Relaxed structures: amorphous Al0.5B0.5O0.6N0.6 on GaN

The learned potential PET-MAD made the insulator by melting and quenching. DFT then relaxed each cell, the stacks only partly.

A periodic stack with two interfaces, and hydrogen caps where the channel is cut (Al34B34Ga120H18N164O45), relaxed in r2SCAN:
415
Lattice="9.5674 5.5237 0 -9.5674 5.5237 0 0 0 47.3466" pbc="T T T"
Ga -0.008 10.952 0.011
Ga 4.797 8.185 0.075
Ga -6.328 5.451 0.208
Ga -1.607 8.231 0.274
N 0.098 1.786 0.527
N 1.636 4.572 0.543
N -3.258 7.3 0.471
N -3.095 1.809 0.57
N -1.539 4.533 0.565
N 4.828 4.554 0.599
N 1.603 10.045 0.602
N -4.736 4.503 0.709
N -0.007 7.335 0.685
N 3.2 7.309 0.742
N -1.616 10.067 0.715
N -6.366 7.247 0.849
Ga -3.163 1.844 2.536
Ga 0.009 1.846 2.527
Ga -1.578 4.581 2.524
Ga 1.598 4.603 2.541
Ga -4.771 4.585 2.631
Ga 4.793 4.606 2.568
Ga 7.962 4.613 2.64
Ga -3.219 7.346 2.582
Ga 0.016 7.352 2.624
Ga 3.192 7.358 2.633
Ga 1.589 10.112 2.587
Ga -6.385 7.359 2.703
N 0 0 3.237
N -4.784 2.762 3.237
N -1.595 2.762 3.237
N 1.595 2.762 3.237
N 4.784 2.762 3.237
N -6.378 5.524 3.237
N -3.189 5.524 3.237
N 0 5.524 3.237
N 3.189 5.524 3.237
N 6.378 5.524 3.237
N -1.595 8.286 3.237
N 1.595 8.286 3.237
Ga 0 0 5.194
Ga -4.784 2.762 5.194
Ga -1.595 2.762 5.194
Ga 1.595 2.762 5.194
Ga 4.784 2.762 5.194
Ga -6.378 5.524 5.194
Ga -3.189 5.524 5.194
Ga 0 5.524 5.194
Ga 3.189 5.524 5.194
Ga 6.378 5.524 5.194
Ga -1.595 8.286 5.194
Ga 1.595 8.286 5.194
N -3.189 1.841 5.835
N 0 1.841 5.835
N 3.189 1.841 5.835
N -7.973 4.603 5.835
N -4.784 4.603 5.835
N -1.595 4.603 5.835
N 1.595 4.603 5.835
N 4.784 4.603 5.835
N 7.973 4.603 5.835
N -3.189 7.365 5.835
N 0 7.365 5.835
N 3.189 7.365 5.835
Ga -3.189 1.841 7.792
Ga 0 1.841 7.792
Ga 3.189 1.841 7.792
Ga -7.973 4.603 7.792
Ga -4.784 4.603 7.792
Ga -1.595 4.603 7.792
Ga 1.595 4.603 7.792
Ga 4.784 4.603 7.792
Ga 7.973 4.603 7.792
Ga -3.189 7.365 7.792
Ga 0 7.365 7.792
Ga 3.189 7.365 7.792
N 0 0 8.432
N -4.784 2.762 8.432
N -1.595 2.762 8.432
N 1.595 2.762 8.432
N 4.784 2.762 8.432
N -6.378 5.524 8.432
N -3.189 5.524 8.432
N 0 5.524 8.432
N 3.189 5.524 8.432
N 6.378 5.524 8.432
N -1.595 8.286 8.432
N 1.595 8.286 8.432
Ga 0 0 10.389
Ga -4.784 2.762 10.389
Ga -1.595 2.762 10.389
Ga 1.595 2.762 10.389
Ga 4.784 2.762 10.389
Ga -6.378 5.524 10.389
Ga -3.189 5.524 10.389
Ga 0 5.524 10.389
Ga 3.189 5.524 10.389
Ga 6.378 5.524 10.389
Ga -1.595 8.286 10.389
Ga 1.595 8.286 10.389
N -3.189 1.841 11.029
N 0 1.841 11.029
N 3.189 1.841 11.029
N -7.973 4.603 11.029
N -4.784 4.603 11.029
N -1.595 4.603 11.029
N 1.595 4.603 11.029
N 4.784 4.603 11.029
N 7.973 4.603 11.029
N -3.189 7.365 11.029
N 0 7.365 11.029
N 3.189 7.365 11.029
H -3.189 1.841 12.049
H 0 1.841 12.049
H 3.189 1.841 12.049
H -7.973 4.603 12.049
H -1.595 4.603 12.049
H 4.784 4.603 12.049
H -3.189 7.365 12.049
H 0 7.365 12.049
H 3.189 7.365 12.049
H -3.189 1.841 16.009
H 0 1.841 16.009
H 3.189 1.841 16.009
H -7.973 4.603 16.009
H -1.595 4.603 16.009
H 4.784 4.603 16.009
H -3.189 7.365 16.009
H 0 7.365 16.009
H 3.189 7.365 16.009
N -3.189 1.841 17.029
N 0 1.841 17.029
N 3.189 1.841 17.029
N -7.973 4.603 17.029
N -4.784 4.603 17.029
N -1.595 4.603 17.029
N 1.595 4.603 17.029
N 4.784 4.603 17.029
N 7.973 4.603 17.029
N -3.189 7.365 17.029
N 0 7.365 17.029
N 3.189 7.365 17.029
Ga 0 0 17.669
Ga -4.784 2.762 17.669
Ga -1.595 2.762 17.669
Ga 1.595 2.762 17.669
Ga 4.784 2.762 17.669
Ga -6.378 5.524 17.669
Ga -3.189 5.524 17.669
Ga 0 5.524 17.669
Ga 3.189 5.524 17.669
Ga 6.378 5.524 17.669
Ga -1.595 8.286 17.669
Ga 1.595 8.286 17.669
N 0 0 19.626
N -4.784 2.762 19.626
N -1.595 2.762 19.626
N 1.595 2.762 19.626
N 4.784 2.762 19.626
N -6.378 5.524 19.626
N -3.189 5.524 19.626
N 0 5.524 19.626
N 3.189 5.524 19.626
N 6.378 5.524 19.626
N -1.595 8.286 19.626
N 1.595 8.286 19.626
Ga -3.189 1.841 20.266
Ga 0 1.841 20.266
Ga 3.189 1.841 20.266
Ga -7.973 4.603 20.266
Ga -4.784 4.603 20.266
Ga -1.595 4.603 20.266
Ga 1.595 4.603 20.266
Ga 4.784 4.603 20.266
Ga 7.973 4.603 20.266
Ga -3.189 7.365 20.266
Ga 0 7.365 20.266
Ga 3.189 7.365 20.266
N -3.189 1.841 22.223
N 0 1.841 22.223
N 3.189 1.841 22.223
N -7.973 4.603 22.223
N -4.784 4.603 22.223
N -1.595 4.603 22.223
N 1.595 4.603 22.223
N 4.784 4.603 22.223
N 7.973 4.603 22.223
N -3.189 7.365 22.223
N 0 7.365 22.223
N 3.189 7.365 22.223
Ga 0 0 22.863
Ga -4.784 2.762 22.863
Ga -1.595 2.762 22.863
Ga 1.595 2.762 22.863
Ga 4.784 2.762 22.863
Ga -6.378 5.524 22.863
Ga -3.189 5.524 22.863
Ga 0 5.524 22.863
Ga 3.189 5.524 22.863
Ga 6.378 5.524 22.863
Ga -1.595 8.286 22.863
Ga 1.595 8.286 22.863
N 0 0 24.82
N -4.784 2.762 24.82
N -1.595 2.762 24.82
N 1.595 2.762 24.82
N 4.784 2.762 24.82
N -6.378 5.524 24.82
N -3.189 5.524 24.82
N 0 5.524 24.82
N 3.189 5.524 24.82
N 6.378 5.524 24.82
N -1.595 8.286 24.82
N 1.595 8.286 24.82
Ga -0.013 7.372 25.444
Ga 3.183 7.373 25.449
Ga -3.176 1.85 25.455
Ga 3.189 1.842 25.49
Ga -0.004 1.86 25.48
Ga -4.792 4.622 25.451
Ga -1.6 4.602 25.466
Ga 1.608 4.612 25.5
Ga 4.781 4.627 25.46
Ga 7.968 4.61 25.486
Ga -3.187 7.361 25.461
Ga 1.584 10.129 25.496
N -3.17 1.928 27.387
N 0.001 1.954 27.416
N -4.84 4.695 27.387
N -1.617 4.651 27.399
N 4.761 4.713 27.401
N 7.932 4.659 27.436
N -3.225 7.388 27.397
N -0.069 7.403 27.357
N 3.176 7.462 27.385
N 3.195 1.884 27.487
N 1.645 4.683 27.492
N 1.538 10.157 27.465
Ga -4.792 2.868 27.916
Ga 4.806 2.866 27.961
Ga -0.015 5.571 27.987
Ga 1.524 8.279 28.038
Ga -0.053 0.091 28.126
Ga -1.579 2.847 28.11
Ga 1.595 2.826 28.122
Ga -6.438 5.551 28.107
Ga -3.215 5.569 28.097
Ga 6.373 5.61 28.082
Ga 3.221 5.678 28.144
Ga -1.637 8.335 28.077
O 5.402 3.401 29.731
O -0.139 5.506 29.825
O 1.288 7.652 29.754
N -0.17 0.424 29.926
O 1.854 2.661 29.922
N -4.493 2.873 29.931
N -3.422 5.078 29.922
N -1.819 8.039 29.942
B -3.191 3.646 30.047
O -6.665 5.265 30.021
N 6.201 6.065 30.011
N 3.749 6.182 30.026
B 5.027 6.933 30.011
N -1.865 3.03 30.222
B -3.134 8.184 30.386
Al -0.342 7.126 30.637
Al -1.665 1.088 30.686
Al 4.842 4.813 30.787
Al -5.502 4.218 30.913
Al -8.242 5.73 30.892
Al -0.732 4.432 31.105
B 1.473 2.735 31.222
Al 2.349 6.997 31.172
O -3.713 7.573 31.522
Al -3.13 5.884 31.578
O 2.759 8.745 31.729
O 0.608 3.583 31.792
O 3.53 3.826 31.805
O 1.839 1.559 32.002
N -1.389 5.924 32.111
B 1.37 8.871 32.145
N 0.719 7.597 32.159
N -4.339 4.686 32.346
N 0.731 10.14 32.285
O 5.683 4.693 32.386
O 8.079 5.849 32.414
O 2.738 5.95 32.536
B -0.685 10.192 32.618
Al 4.881 3.077 32.765
B -3.83 3.541 32.793
B 3.105 4.729 32.866
N -3.502 2.324 33.214
O -1.322 9.102 33.204
Al -0.693 7.263 33.252
Al 6.442 5.933 33.439
O -5.541 7.093 33.571
Al 2.249 1.328 33.752
O -3.573 8.021 34.056
N 3.367 4.25 34.221
B 5.013 7.755 34.302
O 4.873 6.389 34.483
B -4.544 7.175 34.56
O -7.093 5.332 34.804
N 1.493 2.532 34.885
Al -2.234 8.898 34.917
N -5.214 3.229 35.005
O 7.016 5.157 34.991
O -0.906 7.529 35.019
B 2.501 3.506 35.097
B -8.178 4.75 35.513
Al -5.428 4.95 35.586
Al 3.891 5.441 35.72
N -4.592 6.586 35.836
O 1.474 8.91 35.835
Al 0.066 1.919 35.871
O -1.657 2.121 35.872
N -9.241 5.566 35.931
O 2.465 6.52 36.126
Al 3.119 8.217 36.268
O 2.928 3.867 36.44
Al 6.812 6.379 36.399
O -3.086 8.487 36.406
Al 0.024 7.806 36.512
B -3.959 7.559 36.799
B -0.518 10.52 36.908
N 5.042 6.286 37.071
O -5.952 4.247 37.193
N -0.732 9.206 37.383
B 1.976 6.599 37.524
O 0.56 2.332 37.655
N 0.591 6.567 37.727
Al 2.176 3.115 37.805
N 8.021 5.745 37.769
B 4.475 7.19 38.006
N -4.269 7.618 38.226
B -1.738 9.835 38.218
B -5.07 4.136 38.31
N 2.988 7.23 38.356
O -6.618 7.098 38.518
N -4.406 2.887 38.562
B -5.255 6.65 38.571
Al -0.585 1.454 38.697
B -2.909 7.909 38.883
N -4.888 5.357 39.042
O 2.064 4.251 39.096
N -2.659 9.35 39.15
N -2.066 6.826 39.227
Al -0.26 6.381 39.362
O -1.54 2.544 39.677
O 0.449 0.466 39.836
Al -3.331 5.729 39.911
Al 2.023 1.295 39.999
Al -3.396 2.611 40.04
B 1.113 3.939 40.021
Al 2.398 7.953 40.041
N -0.16 4.604 40.1
O 1.782 9.628 40.083
B -1.321 3.834 40.251
Al 5.937 4.654 40.434
O 0.717 7.342 40.614
B 0.735 10.295 40.566
O 1.393 2.775 40.78
N -2.64 4.218 40.803
O 6.077 6.489 40.759
O 4.249 5.221 41.118
N 3.932 7.805 41.149
O -6.72 6.4 41.404
B 4.709 6.552 41.444
N 5.491 3.34 41.69
N -3.669 6.266 41.766
N 0.016 10.022 41.816
B -3.205 7.705 41.936
B 4.272 4.038 42.006
B -2.72 5.111 42.03
O -1.891 7.904 42.136
Al -0.171 8.012 42.058
Al -5.41 5.753 42.399
B 4.33 8.321 42.434
Al 2.285 2.277 42.598
B 9.086 5.398 42.696
N 3.163 3.901 42.852
O 4.949 7.01 42.959
N -5.158 4.045 43.054
O -1.93 4.905 43.055
O 0.783 2.406 43.544
O 0.467 7.352 43.502
N -1.003 0.712 43.629
N -6.068 6.816 43.693
B -0.379 2.078 44.139
Al 3.158 4.138 44.582
Al -1.505 4.663 44.704
Al 5.221 6.567 44.679
B 0.592 6.913 44.774
Al -4.875 4.298 44.852
B 8.034 5.605 44.929
B -6.114 6.906 45.035
N -1.055 2.883 45.167
N 6.67 5.681 45.346
N 3.562 5.761 45.346
N -0.26 5.891 45.379
B 3.091 7.209 45.387
O -3.23 4.838 45.48
N 1.739 7.569 45.539
N 4.348 8.079 45.525
O -0.482 10.602 45.632
N 3.216 2.698 45.787
O -5.838 5.663 45.755
Ga -1.465 2.698 47.045
Ga 0.019 5.524 47.201
Ga 6.441 5.477 47.243
Ga 1.772 2.694 47.31
Ga 4.604 2.719 47.34
Ga -3.174 5.378 47.299
Ga 3.252 5.521 47.336
Ga 1.601 8.191 47.318

A periodic stack with two interfaces, and hydrogen caps where the channel is cut (Al34B34Ga120H18N164O45), relaxed in r2SCAN:
415
Lattice="9.5674 5.5237 0 -9.5674 5.5237 0 0 0 47.4823" pbc="T T T"
Ga 4.872 2.852 0.042
Ga -9.541 5.536 0.032
Ga -4.807 2.798 0.108
Ga 1.645 2.824 0.126
Ga 3.213 5.541 0.101
Ga -1.603 8.334 0.056
N -1.637 4.596 0.503
N -3.191 1.88 0.642
N 0.016 1.893 0.609
N -7.947 4.619 0.624
N -6.315 7.388 0.606
N -0.012 7.376 0.603
N -4.813 4.638 0.659
N 1.617 4.636 0.708
N 4.819 4.652 0.72
N 7.982 4.679 0.655
N -3.171 7.402 0.694
N 3.181 7.373 0.681
Ga -1.605 4.599 2.517
Ga -3.185 1.846 2.593
Ga -0.008 1.851 2.585
Ga -7.963 4.6 2.576
Ga -4.788 4.615 2.593
Ga 1.594 4.614 2.628
Ga 4.79 4.61 2.633
Ga 7.97 4.614 2.6
Ga -6.361 7.359 2.591
Ga -3.186 7.364 2.609
Ga 0.002 7.364 2.563
Ga 3.183 7.369 2.611
N 0 0 3.237
N -4.784 2.762 3.237
N -1.595 2.762 3.237
N 1.595 2.762 3.237
N 4.784 2.762 3.237
N -6.378 5.524 3.237
N -3.189 5.524 3.237
N 0 5.524 3.237
N 3.189 5.524 3.237
N 6.378 5.524 3.237
N -1.595 8.286 3.237
N 1.595 8.286 3.237
Ga 0 0 5.194
Ga -4.784 2.762 5.194
Ga -1.595 2.762 5.194
Ga 1.595 2.762 5.194
Ga 4.784 2.762 5.194
Ga -6.378 5.524 5.194
Ga -3.189 5.524 5.194
Ga 0 5.524 5.194
Ga 3.189 5.524 5.194
Ga 6.378 5.524 5.194
Ga -1.595 8.286 5.194
Ga 1.595 8.286 5.194
N -3.189 1.841 5.834
N 0 1.841 5.834
N 3.189 1.841 5.834
N -7.973 4.603 5.834
N -4.784 4.603 5.834
N -1.595 4.603 5.834
N 1.595 4.603 5.834
N 4.784 4.603 5.834
N 7.973 4.603 5.834
N -3.189 7.365 5.834
N 0 7.365 5.834
N 3.189 7.365 5.834
Ga -3.189 1.841 7.792
Ga 0 1.841 7.792
Ga 3.189 1.841 7.792
Ga -7.973 4.603 7.792
Ga -4.784 4.603 7.792
Ga -1.595 4.603 7.792
Ga 1.595 4.603 7.792
Ga 4.784 4.603 7.792
Ga 7.973 4.603 7.792
Ga -3.189 7.365 7.792
Ga 0 7.365 7.792
Ga 3.189 7.365 7.792
N 0 0 8.432
N -4.784 2.762 8.432
N -1.595 2.762 8.432
N 1.595 2.762 8.432
N 4.784 2.762 8.432
N -6.378 5.524 8.432
N -3.189 5.524 8.432
N 0 5.524 8.432
N 3.189 5.524 8.432
N 6.378 5.524 8.432
N -1.595 8.286 8.432
N 1.595 8.286 8.432
Ga 0 0 10.389
Ga -4.784 2.762 10.389
Ga -1.595 2.762 10.389
Ga 1.595 2.762 10.389
Ga 4.784 2.762 10.389
Ga -6.378 5.524 10.389
Ga -3.189 5.524 10.389
Ga 0 5.524 10.389
Ga 3.189 5.524 10.389
Ga 6.378 5.524 10.389
Ga -1.595 8.286 10.389
Ga 1.595 8.286 10.389
N -3.189 1.841 11.029
N 0 1.841 11.029
N 3.189 1.841 11.029
N -7.973 4.603 11.029
N -4.784 4.603 11.029
N -1.595 4.603 11.029
N 1.595 4.603 11.029
N 4.784 4.603 11.029
N 7.973 4.603 11.029
N -3.189 7.365 11.029
N 0 7.365 11.029
N 3.189 7.365 11.029
H -3.189 1.841 12.049
H 0 1.841 12.049
H 3.189 1.841 12.049
H -7.973 4.603 12.049
H -1.595 4.603 12.049
H 4.784 4.603 12.049
H -3.189 7.365 12.049
H 0 7.365 12.049
H 3.189 7.365 12.049
H -3.189 1.841 16.009
H 0 1.841 16.009
H 3.189 1.841 16.009
H -7.973 4.603 16.009
H -1.595 4.603 16.009
H 4.784 4.603 16.009
H -3.189 7.365 16.009
H 0 7.365 16.009
H 3.189 7.365 16.009
N -3.189 1.841 17.029
N 0 1.841 17.029
N 3.189 1.841 17.029
N -7.973 4.603 17.029
N -4.784 4.603 17.029
N -1.595 4.603 17.029
N 1.595 4.603 17.029
N 4.784 4.603 17.029
N 7.973 4.603 17.029
N -3.189 7.365 17.029
N 0 7.365 17.029
N 3.189 7.365 17.029
Ga 0 0 17.669
Ga -4.784 2.762 17.669
Ga -1.595 2.762 17.669
Ga 1.595 2.762 17.669
Ga 4.784 2.762 17.669
Ga -6.378 5.524 17.669
Ga -3.189 5.524 17.669
Ga 0 5.524 17.669
Ga 3.189 5.524 17.669
Ga 6.378 5.524 17.669
Ga -1.595 8.286 17.669
Ga 1.595 8.286 17.669
N 0 0 19.626
N -4.784 2.762 19.626
N -1.595 2.762 19.626
N 1.595 2.762 19.626
N 4.784 2.762 19.626
N -6.378 5.524 19.626
N -3.189 5.524 19.626
N 0 5.524 19.626
N 3.189 5.524 19.626
N 6.378 5.524 19.626
N -1.595 8.286 19.626
N 1.595 8.286 19.626
Ga -3.189 1.841 20.266
Ga 0 1.841 20.266
Ga 3.189 1.841 20.266
Ga -7.973 4.603 20.266
Ga -4.784 4.603 20.266
Ga -1.595 4.603 20.266
Ga 1.595 4.603 20.266
Ga 4.784 4.603 20.266
Ga 7.973 4.603 20.266
Ga -3.189 7.365 20.266
Ga 0 7.365 20.266
Ga 3.189 7.365 20.266
N -3.189 1.841 22.223
N 0 1.841 22.223
N 3.189 1.841 22.223
N -7.973 4.603 22.223
N -4.784 4.603 22.223
N -1.595 4.603 22.223
N 1.595 4.603 22.223
N 4.784 4.603 22.223
N 7.973 4.603 22.223
N -3.189 7.365 22.223
N 0 7.365 22.223
N 3.189 7.365 22.223
Ga 0 0 22.863
Ga -4.784 2.762 22.863
Ga -1.595 2.762 22.863
Ga 1.595 2.762 22.863
Ga 4.784 2.762 22.863
Ga -6.378 5.524 22.863
Ga -3.189 5.524 22.863
Ga 0 5.524 22.863
Ga 3.189 5.524 22.863
Ga 6.378 5.524 22.863
Ga -1.595 8.286 22.863
Ga 1.595 8.286 22.863
N 0 0 24.82
N -4.784 2.762 24.82
N -1.595 2.762 24.82
N 1.595 2.762 24.82
N 4.784 2.762 24.82
N -6.378 5.524 24.82
N -3.189 5.524 24.82
N 0 5.524 24.82
N 3.189 5.524 24.82
N 6.378 5.524 24.82
N -1.595 8.286 24.82
N 1.595 8.286 24.82
Ga 3.189 1.849 25.442
Ga -4.769 4.595 25.437
Ga 0.014 7.371 25.446
Ga 1.592 10.118 25.42
Ga -3.177 1.836 25.512
Ga -0.009 1.852 25.491
Ga -1.61 4.59 25.456
Ga 1.598 4.589 25.477
Ga 4.771 4.609 25.492
Ga 7.959 4.607 25.499
Ga -3.188 7.356 25.455
Ga 3.188 7.352 25.478
N 1.591 10.116 27.34
N -4.762 4.566 27.352
N -1.633 4.558 27.385
N 4.709 4.593 27.443
N -3.169 7.339 27.383
N 3.187 7.298 27.408
N -6.377 7.358 27.38
N 0.065 7.355 27.382
N -0.03 1.835 27.476
N 1.54 4.513 27.452
N 7.942 4.601 27.503
N 6.419 7.323 27.492
Ga -6.359 5.493 27.867
Ga -0.045 5.504 27.893
Ga -1.555 8.239 28.028
Ga -4.754 8.256 28.017
Ga 0.026 11.027 27.987
Ga 1.6 2.661 28.127
Ga -3.227 5.496 28.096
Ga 4.796 8.234 28.055
Ga 1.664 8.302 28.079
Ga -1.609 2.769 28.213
Ga 3.077 5.499 28.164
Ga 6.278 5.496 28.184
O -6.165 5.503 29.712
O -4.884 2.822 29.822
O -0.47 5.614 29.809
O -9.183 5.566 29.867
N -4.703 8.146 29.938
N -1.337 8.075 29.904
N 5.745 5.379 30.042
N -2.902 5.58 29.997
N 1.862 8.572 29.959
N 1.692 2.238 30.129
N -1.403 3.361 30.133
B -1.706 4.83 30.06
N 2.707 5.277 30.102
Al -6.097 3.879 30.42
B -0.52 6.932 30.444
B 0.697 1.21 30.543
Al 4.327 4.318 30.598
Al -6.049 7.021 30.564
Al -3.023 7.384 30.565
Al 0.182 9.018 30.793
Al 2.061 6.947 30.983
Al 1.742 3.958 31.091
B 6.384 5.873 31.109
B -0.625 2.98 31.269
N 0.309 7.228 31.493
N -0.204 1.469 31.722
N 0.172 3.976 32.045
B 8.406 5.836 31.961
N 3.276 3.57 32.144
O -0.704 10.022 32.072
N -5.82 4.002 32.205
N 7.074 6.161 32.177
N -5.545 6.556 32.287
O -2.702 7.683 32.286
N 3.197 7.095 32.483
B -5.121 5.161 32.644
B 4.16 8.237 32.697
B 3.302 2.092 33.004
B -0.394 4.467 33.315
O 5.291 7.929 33.347
Al -1.496 8.712 33.289
B 3.197 6.17 33.427
B 3.64 3.944 33.508
N -3.936 5.134 33.486
Al -3.808 7.13 33.646
O 2.036 1.826 33.68
Al 0.214 1.982 33.653
Al -3.042 3.499 33.886
N -1.16 3.375 33.973
O -0.225 5.631 33.99
O 4.181 2.784 34.06
N 3.228 5.104 34.242
N -0.103 8.571 34.419
O -2.87 8.63 34.47
N 0.24 0.774 35.195
Al -0.016 6.942 35.163
Al -4.657 5.007 35.279
Al -7.441 6.61 35.423
O -3.878 6.575 35.451
N -6.451 5.082 35.646
Al -0.011 9.881 35.641
O -3.578 3.534 35.677
O 0.994 3.769 35.809
Al -0.725 3.632 35.871
Al 2.281 4.907 35.914
B -1.057 0.863 36.017
O 1.541 6.565 36.068
Al -3.104 7.986 36.072
N -1.663 2.112 36.313
O 8.06 5.128 36.328
B -3.057 2.424 36.477
O 2.974 2.106 36.599
N -1.457 7.182 36.665
O -1.444 4.796 36.947
O 3.581 4.833 37.083
B -6.162 4.874 37.091
B -5.465 7.271 37.238
Al 2.017 7.853 37.242
O 5.695 7.271 37.299
N 0.376 8.832 37.303
B -1.964 5.938 37.353
N -4.418 8.38 37.482
B 4.598 4.238 37.639
B -0.932 8.201 37.552
N 3.128 9.19 37.705
N -5.272 5.924 37.751
O -2.902 6.058 38.38
B -4.183 5.421 38.596
O 5.395 4.823 38.702
Al 6.103 6.463 38.779
O 2.559 7.049 38.769
N -1.579 8.651 38.791
Al -3.373 8.733 39.04
Al 0.193 9.255 39.092
O 1.086 4.687 39.287
Al 3.753 8.495 39.262
B 1.032 3.427 39.388
N 1.025 2.127 39.518
N -4.4 4.357 39.491
O 7.59 6.425 39.694
B 1.001 0.835 39.753
B -3.58 3.309 39.925
Al 1.5 6.333 39.945
O 5.226 7.58 39.877
N -8.534 5.044 40.011
O 0.295 7.628 40.042
O -2.288 3.2 40.316
Al -1.422 7.744 40.533
B -1.821 1.886 40.632
O -3.294 8.112 40.683
O 3.026 8.52 41.082
Al -7.484 4.45 41.433
O -6.523 5.896 41.587
N 2.329 6.215 41.556
O -1.102 9.144 41.683
O 0.172 5.36 41.803
O -1.298 1.722 41.859
O -1.848 6.52 41.923
B 3.075 7.326 41.988
B 1.496 5.328 42.318
B -1.101 5.362 42.333
B -5.643 6.425 42.3
Al -3.225 7.666 42.401
B -0.142 9.498 42.415
N 1.021 9.822 42.97
O -1.584 4.392 43.107
N -4.821 7.085 43.064
N 3.804 7.407 43.221
B -4.567 2.655 43.325
Al -1.476 2.678 43.316
O -4.535 4.002 43.298
O 1.831 4.515 43.327
O -3.312 1.99 43.699
O -2.851 8.771 43.662
O 0.141 1.891 44.008
Al 1.42 9.845 44.792
Al 1.636 1.383 44.923
Al -4.869 4.553 44.927
B 6.541 6.839 44.948
Al -4.918 7.122 44.904
Al 1.796 4.567 45.035
Al 3.246 7.313 44.987
B -2.959 8.784 45.002
B -0.546 1.219 45.057
N -6.541 5.681 45.14
N -1.754 1.927 45.438
B 4.745 4.857 45.446
N 5.105 3.36 45.547
N 1.793 8.275 45.535
N 0.275 0.175 45.609
N 3.399 5.458 45.607
N 5.92 5.73 45.551
N -3.855 5.87 45.646
O -5.002 2.929 45.721
O 2.006 2.891 45.706
O 0.36 5.215 45.686
O -1.879 8.635 45.77
Ga -1.615 2.723 47.352
Ga -6.371 5.549 47.417
Ga 0.004 5.527 47.407
Ga -3.238 5.611 47.371
Ga 1.596 8.271 47.389
Ga 6.385 5.574 47.471
